Relaxed crystal structures

Y2Ni3Rh (R-3m), relaxed in r2SCAN:
{"group": "R-3m", "cell": {"a": 5.027, "c": 12.917}, "sites": [["Y", "6c", 0, 0, 0.3776], ["Ni", "9d", 0.5, 0, 0.5], ["Rh", "3a", 0, 0, 0]]}

Y2Pd2Ge3 (Cmcm), relaxed in r2SCAN:
{"group": "Cmcm", "cell": {"a": 4.207, "b": 18.158, "c": 7.012}, "sites": [["Y", "4c", 0, 0.0538, 0.25], ["Y", "4c", 0, 0.8445, 0.25], ["Pd", "8f", 0, 0.3051, 0.549], ["Ge", "4c", 0, 0.2232, 0.25], ["Ge", "8f", 0, 0.4372, 0.0665]]}

Y3Te2 (R-3m), relaxed in r2SCAN:
{"group": "R-3m", "cell": {"a": 4.124, "c": 31.715}, "sites": [["Y", "3a", 0, 0, 0], ["Y", "6c", 0, 0, 0.2098], ["Te", "6c", 0, 0, 0.3937]]}

Y2MgRh2 (Immm), relaxed in r2SCAN:
{"group": "Immm", "cell": {"a": 4.214, "b": 5.957, "c": 8.29}, "sites": [["Y", "4i", 0, 0, 0.2977], ["Mg", "2b", 0, 0.5, 0.5], ["Rh", "4g", 0, 0.2704, 0]]}

Y2MgRh2 (P4/mbm), relaxed in r2SCAN:
{"group": "P4/mbm", "cell": {"a": 7.49, "c": 3.757}, "sites": [["Y", "4h", 0.163, 0.663, 0.5], ["Rh", "4g", 0.3614, 0.8614, 0], ["Mg", "2a", 0, 0, 0]]}
